Relaxed structures: P-3m1 SrZn2P2(0001) on R-3m TlBiS2(0001)

2 cells of SrZn2P2(0001) on 2 of TlBiS2(0001), with [11-20] along [11-20]; the film is strained by +0.8% and +0.8% in the plane and −0.4% along its normal. The learned potential PET-MAD placed the film on the substrate, for up to three pairs of terminations. DFT then relaxed up to 6 Å on each side of the interface, with the rest of the substrate held and the rest of the film rigid, and the same atoms of each slab alone.

The interface (6 Bi, 16 P, 12 S, 8 Sr, 6 Tl and 16 Zn atoms), relaxed in r2SCAN+rVV10:
64
Lattice="-2.0503 3.5511 0 -6.1508 -3.5511 0 0 0 64" pbc="T T F"
Tl -4.155 -0.032 6.964
S -2.12 -1.221 8.805
S -6.098 -1.146 8.859
Bi -4.119 -2.373 10.392
Bi -2.064 1.182 10.4
S -0.066 -0.035 11.947
S -4.035 0.043 11.984
Tl -6.151 -1.184 14.08
Tl -2.05 -1.184 14.08
S -4.101 -2.367 16.186
S -2.05 1.184 16.186
Bi -4.1 0 17.756
Bi 0 0 17.756
S -6.151 -1.184 19.325
S -2.05 -1.184 19.325
Tl -4.101 -2.367 21.431
Tl -2.05 1.184 21.431
S -8.163 0.017 23.546
S -4.13 -0.019 23.523
Bi -6.144 -1.181 25.091
Bi -4.078 2.377 25.115
S -2.078 1.166 26.645
S -6.118 1.196 26.683
Tl -4.048 0.025 28.39
Zn -4.138 -0.057 31.141
Zn -2.083 3.497 31.112
P -6.201 -1.248 31.468
P -4.127 2.317 31.509
Sr -6.185 1.128 33.53
Sr -2.085 1.128 33.549
P -4.135 -0.056 35.467
P -2.081 3.497 35.472
Zn -6.186 -1.24 36.133
Zn -4.136 2.311 36.133
Zn -4.138 -0.061 37.976
Zn -2.088 3.49 37.976
P -6.187 -1.243 38.638
P -4.137 2.308 38.638
Sr -6.187 1.125 40.582
Sr -2.087 1.125 40.582
P -4.139 -0.057 42.527
P -2.088 3.494 42.527
Zn -6.186 -1.24 43.187
Zn -4.136 2.311 43.187
Zn -4.138 -0.061 45.03
Zn -2.088 3.49 45.03
P -6.187 -1.243 45.692
P -4.137 2.308 45.692
Sr -6.187 1.125 47.636
Sr -2.087 1.125 47.636
P -4.139 -0.057 49.581
P -2.088 3.494 49.581
Zn -6.186 -1.24 50.24
Zn -4.136 2.311 50.24
Zn -4.138 -0.061 52.083
Zn -2.088 3.49 52.083
P -6.187 -1.243 52.741
P -4.137 2.308 52.741
Sr -6.186 1.126 54.667
Sr -2.086 1.126 54.667
P -4.137 -0.057 56.724
P -2.087 3.494 56.724
Zn -6.187 -1.24 57.061
Zn -4.137 2.311 57.061

The strained slab of P-3m1 SrZn2P2(0001) alone (16 P, 8 Sr and 16 Zn atoms), relaxed in r2SCAN+rVV10:
40
Lattice="-2.0503 3.5511 0 -6.1508 -3.5511 0 0 0 40.32" pbc="T T F"
Zn -4.135 -0.056 7.208
Zn -2.084 3.496 7.208
P -6.185 -1.239 7.543
P -4.135 2.312 7.543
Sr -6.185 1.126 9.599
Sr -2.085 1.127 9.601
P -4.132 -0.057 11.525
P -2.082 3.494 11.525
Zn -6.181 -1.24 12.185
Zn -4.13 2.312 12.185
Zn -4.133 -0.06 14.028
Zn -2.083 3.491 14.028
P -6.182 -1.242 14.69
P -4.131 2.309 14.69
Sr -6.181 1.125 16.634
Sr -2.081 1.125 16.634
P -4.133 -0.057 18.579
P -2.083 3.495 18.579
Zn -6.181 -1.24 19.238
Zn -4.13 2.312 19.238
Zn -4.133 -0.06 21.081
Zn -2.083 3.491 21.081
P -6.182 -1.242 21.743
P -4.131 2.309 21.743
Sr -6.181 1.125 23.687
Sr -2.081 1.125 23.687
P -4.133 -0.057 25.632
P -2.083 3.495 25.632
Zn -6.181 -1.24 26.292
Zn -4.13 2.312 26.292
Zn -4.133 -0.06 28.135
Zn -2.083 3.491 28.135
P -6.182 -1.243 28.793
P -4.131 2.308 28.793
Sr -6.181 1.126 30.719
Sr -2.08 1.126 30.719
P -4.131 -0.056 32.776
P -2.081 3.495 32.776
Zn -6.182 -1.24 33.112
Zn -4.131 2.311 33.112
